Relaxed structures from a DFT study of P on Si's site next to interstitial C in SiC (P63mc); 4H polytype

They can include metastable forms, forms that only their symmetry keeps from distorting, and reference structures, such as a clean host or a free molecule. Many lattices were held, and may come from another functional. Learned potentials proposed many of the starting structures, and made any amorphous part.

A supercell with the defect (49 C, 1 P and 47 Si atoms, charge -1), relaxed in r2SCAN:
97
Lattice="9.2337 5.3311 0 -9.2337 5.3311 0 0 5.3311 10.0772" pbc="T T T"
Si -6.165 5.323 0.001
Si -3.089 5.333 0
Si 0.012 5.339 0.005
Si 3.087 5.322 0.002
Si -4.64 7.969 0.008
Si -1.54 7.972 0.003
Si 1.561 7.969 0.009
Si 6.112 5.237 0.057
Si 0.043 10.566 0.058
C -1.539 2.636 1.8
C 1.537 2.667 1.887
C -6.158 5.325 1.897
C -3.078 5.331 1.888
C -0.002 5.335 1.893
C 3.078 5.325 1.897
C 6.126 5.313 1.914
C -4.624 7.987 1.902
C -1.54 7.999 1.897
C 1.544 7.988 1.903
C 4.618 7.999 1.884
C 0.028 10.642 1.915
Si -0.021 1.785 2.486
Si -4.61 4.443 2.519
Si -1.539 4.398 2.467
Si 1.532 4.442 2.52
Si 4.605 4.431 2.545
Si -6.164 7.103 2.524
Si -3.078 7.098 2.524
Si -0.001 7.1 2.528
Si 3.086 7.103 2.524
Si 6.176 7.117 2.484
Si -1.54 9.792 2.507
Si 1.551 9.762 2.546
C -1.539 4.43 4.386
C 1.533 4.452 4.421
C -6.153 7.109 4.416
C -3.069 7.108 4.421
C -0.009 7.108 4.425
C 3.076 7.11 4.416
C 6.149 7.127 4.393
C -4.625 9.774 4.433
C -1.54 9.839 4.367
C 1.548 9.774 4.434
C 4.624 9.785 4.422
C 0.006 12.455 4.396
Si -3.051 5.324 5.032
Si -0.027 5.321 5.03
Si -7.692 8.002 5.033
Si -4.61 7.996 5.048
Si 1.531 7.998 5.049
Si 4.613 8.004 5.033
Si 7.694 7.993 5.027
Si -1.54 8.077 4.975
Si -3.088 10.695 5.035
Si 0.008 10.691 5.04
Si 3.068 5.337 5.052
Si 3.086 10.668 5.052
C -1.558 8.464 6.728
C -0.031 5.227 6.943
C -4.596 7.997 6.927
C 1.514 7.997 6.925
C 4.574 8.006 6.92
C 6.19 10.577 6.946
C -6.193 10.673 6.938
C 3.112 10.673 6.938
C -3.14 10.771 6.916
C 0.056 10.756 6.922
C -1.541 13.311 6.925
C 1.579 13.331 6.919
Si -3.113 9.001 7.523
Si 0.016 8.97 7.538
Si 1.482 6.229 7.581
Si 6.128 8.808 7.564
Si -6.146 8.895 7.561
Si 3.06 8.895 7.559
Si -4.665 11.588 7.561
Si -1.54 11.553 7.553
Si 1.581 11.581 7.562
Si 4.665 11.561 7.582
Si 0.026 14.13 7.563
P -1.528 5.882 7.731
C -1.485 7.504 7.815
C -3.122 8.943 9.423
C 0.044 8.951 9.439
C 1.512 6.211 9.468
C 6.126 8.82 9.458
C -6.158 8.88 9.456
C 3.078 8.879 9.455
C -4.643 11.548 9.457
C -1.54 11.543 9.455
C 1.565 11.55 9.459
C 4.639 11.542 9.467
C 0.027 14.148 9.458
C 7.695 11.256 9.561
Si -1.536 7.904 9.697
Si -4.598 8.01 10.067
Si 1.519 8.011 10.07

A supercell with the defect (49 C, 1 P and 47 Si atoms, charge -1), relaxed in HSE06:
97
Lattice="9.2337 5.3311 0 -9.2337 5.3311 0 0 5.3311 10.0772" pbc="T T T"
Si -6.166 5.323 0.001
Si -3.088 5.334 -0.001
Si 0.011 5.34 0.004
Si 3.087 5.322 0.002
Si -4.641 7.969 0.009
Si -1.54 7.973 0.003
Si 1.562 7.969 0.01
Si 6.112 5.236 0.057
Si 0.044 10.566 0.058
C -1.539 2.635 1.794
C 1.537 2.667 1.886
C -6.158 5.325 1.897
C -3.078 5.332 1.889
C -0.002 5.335 1.893
C 3.078 5.324 1.897
C 6.126 5.312 1.914
C -4.624 7.987 1.903
C -1.54 7.999 1.898
C 1.544 7.988 1.904
C 4.618 7.999 1.884
C 0.028 10.642 1.916
Si -0.022 1.785 2.484
Si -4.61 4.442 2.519
Si -1.539 4.396 2.466
Si 1.532 4.442 2.52
Si 4.604 4.431 2.546
Si -6.164 7.103 2.524
Si -3.078 7.099 2.525
Si -0.001 7.1 2.529
Si 3.087 7.103 2.524
Si 6.177 7.117 2.482
Si -1.54 9.792 2.507
Si 1.551 9.762 2.547
C -1.539 4.429 4.385
C 1.533 4.452 4.421
C -6.153 7.109 4.416
C -3.069 7.108 4.422
C -0.01 7.108 4.426
C 3.075 7.11 4.416
C 6.149 7.126 4.393
C -4.626 9.773 4.434
C -1.54 9.84 4.367
C 1.548 9.774 4.434
C 4.624 9.784 4.422
C 0.006 12.455 4.395
Si -3.051 5.323 5.031
Si -0.027 5.32 5.03
Si -7.692 8.002 5.032
Si -4.61 7.996 5.048
Si 1.531 7.998 5.049
Si 4.613 8.003 5.032
Si 7.694 7.992 5.026
Si -1.54 8.078 4.976
Si -3.088 10.695 5.035
Si 0.009 10.691 5.039
Si 3.068 5.338 5.052
Si 3.086 10.668 5.052
C -1.555 8.464 6.732
C -0.033 5.226 6.944
C -4.595 7.998 6.927
C 1.514 7.998 6.925
C 4.572 8.006 6.92
C 6.192 10.574 6.947
C -6.196 10.675 6.939
C 3.115 10.674 6.939
C -3.142 10.772 6.916
C 0.059 10.76 6.921
C -1.541 13.31 6.925
C 1.58 13.332 6.919
Si -3.113 9.003 7.524
Si 0.018 8.976 7.537
Si 1.477 6.23 7.582
Si 6.127 8.806 7.564
Si -6.145 8.896 7.561
Si 3.059 8.896 7.56
Si -4.667 11.589 7.561
Si -1.54 11.552 7.553
Si 1.583 11.583 7.562
Si 4.669 11.561 7.582
Si 0.027 14.128 7.563
P -1.529 5.879 7.732
C -1.492 7.502 7.813
C -3.121 8.944 9.423
C 0.042 8.951 9.437
C 1.512 6.212 9.468
C 6.125 8.819 9.458
C -6.158 8.88 9.456
C 3.078 8.879 9.456
C -4.644 11.548 9.457
C -1.54 11.544 9.455
C 1.565 11.55 9.459
C 4.639 11.542 9.468
C 0.028 14.148 9.458
C 7.695 11.254 9.558
Si -1.537 7.9 9.691
Si -4.597 8.01 10.066
Si 1.518 8.011 10.069

A supercell with the defect (49 C, 1 P and 47 Si atoms, charge -1), relaxed in PBEsol:
97
Lattice="9.2337 5.3311 0 -9.2337 5.3311 0 0 5.3311 10.0772" pbc="T T T"
Si -6.166 5.322 0.001
Si -3.089 5.337 0.001
Si 0.011 5.341 0.004
Si 3.087 5.321 0.002
Si -4.641 7.969 0.008
Si -1.54 7.975 0.002
Si 1.562 7.969 0.009
Si 6.107 5.235 0.058
Si 0.048 10.564 0.059
C -1.539 2.634 1.782
C 1.537 2.667 1.886
C -6.158 5.325 1.897
C -3.077 5.333 1.889
C -0.003 5.335 1.892
C 3.078 5.325 1.897
C 6.124 5.313 1.916
C -4.624 7.988 1.903
C -1.54 8 1.897
C 1.544 7.988 1.904
C 4.617 7.999 1.885
C 0.029 10.643 1.917
Si -0.02 1.785 2.484
Si -4.61 4.443 2.52
Si -1.539 4.396 2.464
Si 1.532 4.443 2.52
Si 4.603 4.431 2.548
Si -6.164 7.102 2.525
Si -3.078 7.1 2.526
Si -0.001 7.1 2.528
Si 3.087 7.102 2.525
Si 6.176 7.117 2.482
Si -1.54 9.794 2.504
Si 1.553 9.762 2.548
C -1.539 4.428 4.381
C 1.534 4.452 4.42
C -6.152 7.109 4.416
C -3.068 7.107 4.423
C -0.008 7.107 4.425
C 3.076 7.11 4.416
C 6.15 7.126 4.391
C -4.625 9.773 4.435
C -1.539 9.841 4.367
C 1.549 9.773 4.436
C 4.624 9.785 4.421
C 0.006 12.455 4.393
Si -3.052 5.322 5.03
Si -0.026 5.32 5.029
Si -7.691 8.002 5.032
Si -4.609 7.997 5.049
Si 1.532 7.998 5.05
Si 4.613 8.004 5.032
Si 7.695 7.993 5.028
Si -1.538 8.076 4.97
Si -3.088 10.694 5.035
Si 0.009 10.691 5.038
Si 3.069 5.338 5.053
Si 3.087 10.668 5.053
C -1.552 8.462 6.731
C -0.032 5.228 6.941
C -4.594 7.998 6.928
C 1.514 7.997 6.927
C 4.571 8.006 6.918
C 6.189 10.573 6.944
C -6.197 10.675 6.94
C 3.116 10.674 6.939
C -3.142 10.772 6.917
C 0.059 10.762 6.92
C -1.541 13.31 6.923
C 1.582 13.332 6.917
Si -3.116 9.002 7.53
Si 0.027 8.984 7.538
Si 1.478 6.23 7.582
Si 6.127 8.803 7.562
Si -6.143 8.897 7.561
Si 3.059 8.897 7.559
Si -4.67 11.59 7.562
Si -1.542 11.552 7.553
Si 1.586 11.585 7.563
Si 4.67 11.562 7.582
Si 0.027 14.127 7.562
P -1.531 5.869 7.731
C -1.507 7.505 7.814
C -3.121 8.944 9.428
C 0.041 8.947 9.437
C 1.513 6.212 9.468
C 6.125 8.819 9.456
C -6.158 8.88 9.455
C 3.078 8.879 9.455
C -4.644 11.548 9.457
C -1.541 11.544 9.455
C 1.565 11.549 9.458
C 4.638 11.543 9.468
C 0.028 14.148 9.455
C 7.694 11.254 9.561
Si -1.539 7.9 9.714
Si -4.599 8.01 10.068
Si 1.52 8.01 10.069

A supercell with the defect (49 C, 1 P and 47 Si atoms, charge -1), relaxed in RPBE:
97
Lattice="9.2337 5.3311 0 -9.2337 5.3311 0 0 5.3311 10.0772" pbc="T T T"
Si -6.166 5.323 0.001
Si -3.09 5.336 0
Si 0.012 5.342 0.006
Si 3.087 5.322 0.002
Si -4.641 7.97 0.008
Si -1.54 7.975 0.002
Si 1.562 7.97 0.01
Si 6.107 5.235 0.058
Si 0.048 10.565 0.059
C -1.539 2.634 1.782
C 1.538 2.667 1.887
C -6.158 5.325 1.897
C -3.077 5.332 1.889
C -0.003 5.335 1.893
C 3.078 5.325 1.897
C 6.124 5.314 1.916
C -4.624 7.988 1.903
C -1.54 8 1.897
C 1.544 7.988 1.904
C 4.617 7.998 1.885
C 0.03 10.643 1.917
Si -0.021 1.785 2.485
Si -4.61 4.443 2.519
Si -1.539 4.396 2.465
Si 1.532 4.442 2.52
Si 4.603 4.431 2.548
Si -6.164 7.102 2.525
Si -3.078 7.099 2.525
Si -0.001 7.101 2.528
Si 3.086 7.102 2.525
Si 6.176 7.117 2.483
Si -1.54 9.794 2.504
Si 1.553 9.762 2.548
C -1.539 4.428 4.381
C 1.534 4.452 4.42
C -6.152 7.109 4.416
C -3.069 7.106 4.421
C -0.008 7.106 4.425
C 3.075 7.11 4.416
C 6.15 7.127 4.391
C -4.625 9.773 4.435
C -1.54 9.841 4.365
C 1.548 9.773 4.435
C 4.623 9.785 4.42
C 0.006 12.455 4.393
Si -3.052 5.322 5.029
Si -0.026 5.319 5.027
Si -7.691 8.002 5.032
Si -4.609 7.996 5.049
Si 1.531 7.998 5.05
Si 4.613 8.004 5.032
Si 7.694 7.993 5.027
Si -1.539 8.076 4.967
Si -3.088 10.694 5.035
Si 0.008 10.69 5.039
Si 3.069 5.337 5.053
Si 3.086 10.667 5.053
C -1.556 8.465 6.724
C -0.028 5.226 6.938
C -4.595 7.997 6.929
C 1.514 7.997 6.927
C 4.571 8.007 6.918
C 6.187 10.575 6.942
C -6.196 10.674 6.94
C 3.115 10.674 6.939
C -3.142 10.773 6.917
C 0.058 10.759 6.922
C -1.541 13.31 6.923
C 1.582 13.331 6.917
Si -3.115 9.002 7.528
Si 0.021 8.976 7.541
Si 1.479 6.23 7.581
Si 6.127 8.805 7.562
Si -6.144 8.896 7.561
Si 3.058 8.896 7.559
Si -4.669 11.59 7.562
Si -1.541 11.551 7.554
Si 1.584 11.584 7.563
Si 4.667 11.562 7.582
Si 0.027 14.127 7.561
P -1.529 5.871 7.731
C -1.491 7.507 7.816
C -3.121 8.943 9.428
C 0.043 8.95 9.442
C 1.512 6.213 9.468
C 6.125 8.82 9.456
C -6.158 8.88 9.455
C 3.078 8.879 9.455
C -4.644 11.548 9.457
C -1.541 11.543 9.455
C 1.565 11.55 9.459
C 4.638 11.543 9.468
C 0.028 14.148 9.455
C 7.694 11.258 9.567
Si -1.537 7.903 9.716
Si -4.599 8.01 10.068
Si 1.521 8.011 10.07
